Relaxed structures from a DFT study of a free-standing (010) film of 6 cation layers cut from polar orthorhombic (Pca21) ZrO2; polar axis c, with 1 HCl taken up on each face per 27 Å² cell

They can include metastable forms, forms that only their symmetry keeps from distorting, and reference structures, such as a clean host or a free molecule. Many lattices were held, and may come from another functional. Learned potentials proposed many of the starting structures, and made any amorphous part.

A film (2 Cl, 2 H, 24 O and 12 Zr atoms), relaxed in r2SCAN+rVV10:
40
Lattice="5.0847 0 0 0 5.2732 0 0 0 30.2" pbc="T T F"
Cl 2.691 4.235 6.977
H 4.059 0.47 7.16
O 4.631 1.001 7.752
O 2.051 1.725 7.928
Zr 1.233 0.267 8.894
Zr 3.601 2.457 8.869
O 4.972 3.92 9.731
O 2.426 4.074 9.902
O 5.015 1.367 10.233
O 2.488 1.338 10.34
Zr 1.162 2.854 11.199
Zr 3.755 5.108 11.232
O 3.081 3.333 12.202
O 0.528 4.61 12.178
O 0.547 1.97 12.943
O 3.095 0.684 12.969
Zr 1.215 0.19 13.929
Zr 3.751 2.48 13.923
O 5.025 3.892 14.888
O 2.485 4.051 14.899
O 5.027 1.252 15.3
O 2.483 1.411 15.311
Zr 1.208 2.823 16.276
Zr 3.757 5.114 16.271
O 0.553 4.621 17.23
O 3.088 3.336 17.257
O 3.07 0.697 18.021
O 0.537 1.974 17.996
Zr 1.212 0.2 18.967
Zr 3.703 2.455 19.001
O 5.029 3.969 19.859
O 2.473 3.942 19.966
O 4.968 1.234 20.297
O 2.429 1.39 20.468
Zr 1.058 2.853 21.33
Zr 3.775 5.04 21.305
O 4.594 3.586 22.273
O 2.088 4.31 22.445
H 1.517 4.842 23.038
Cl 0.147 1.074 23.223

A film (2 Cl, 2 H, 24 O and 12 Zr atoms), relaxed in r2SCAN+rVV10:
40
Lattice="5.0847 0 0 0 5.2732 0 0 0 30.5" pbc="T T F"
Cl 1.891 4.516 6.98
H 1.711 2.348 7.405
O 4.553 0.975 8.226
O 1.938 1.98 8.27
Zr 1.121 0.239 9.105
Zr 3.739 2.389 9.284
O 5.005 3.901 10.029
O 2.445 4.067 10.162
O 2.471 1.305 10.546
O 5.016 1.363 10.683
Zr 1.214 2.851 11.517
Zr 3.733 5.093 11.513
O 3.111 3.299 12.48
O 0.537 4.588 12.48
O 3.099 0.673 13.244
O 0.593 1.973 13.28
Zr 1.223 0.176 14.221
Zr 3.774 2.461 14.226
O 5.037 3.876 15.193
O 2.503 4.03 15.185
O 5.038 1.233 15.602
O 2.503 1.388 15.607
Zr 1.226 2.804 16.571
Zr 3.77 5.093 16.568
O 0.571 4.599 17.527
O 3.103 3.312 17.551
O 3.087 0.673 18.32
O 0.555 1.951 18.292
Zr 1.227 0.175 19.264
Zr 3.719 2.43 19.297
O 5.045 3.945 20.155
O 2.488 3.916 20.261
O 4.983 1.21 20.593
O 2.445 1.363 20.766
Zr 1.073 2.826 21.625
Zr 3.79 5.015 21.602
O 4.607 3.556 22.566
O 2.101 4.283 22.74
H 1.53 4.813 23.334
Cl 0.158 1.044 23.52

A film (2 Cl, 2 H, 24 O and 12 Zr atoms), relaxed in r2SCAN+rVV10:
40
Lattice="5.0847 0 0 0 5.2732 0 0 0 30.2" pbc="T T F"
Cl 2.712 4.218 6.983
H 4.081 0.45 7.167
O 4.653 0.982 7.758
O 2.073 1.707 7.935
Zr 1.256 0.249 8.9
Zr 3.625 2.438 8.875
O 4.996 3.9 9.736
O 2.45 4.056 9.909
O 5.039 1.347 10.239
O 2.512 1.321 10.346
Zr 1.185 2.834 11.204
Zr 3.779 5.091 11.238
O 3.102 3.315 12.211
O 0.552 4.59 12.183
O 0.567 1.95 12.946
O 3.122 0.666 12.974
Zr 1.24 0.174 13.932
Zr 3.779 2.466 13.929
O 5.059 3.873 14.895
O 2.507 4.038 14.909
O 5.058 1.235 15.315
O 2.505 1.403 15.302
Zr 1.238 2.81 16.278
Zr 3.776 5.103 16.281
O 3.107 3.307 17.25
O 0.55 4.58 17.273
O 3.091 0.678 17.987
O 0.545 1.953 18.018
Zr 1.192 0.195 19
Zr 3.789 2.461 18.975
O 2.441 3.994 19.879
O 4.991 3.927 19.985
O 2.54 1.388 20.308
O 0.001 1.257 20.475
Zr 1.324 2.851 21.348
Zr 3.684 5.053 21.319
O 2.826 3.622 22.306
O 0.24 4.287 22.479
H 0.81 4.826 23.061
Cl 2.196 1.081 23.217
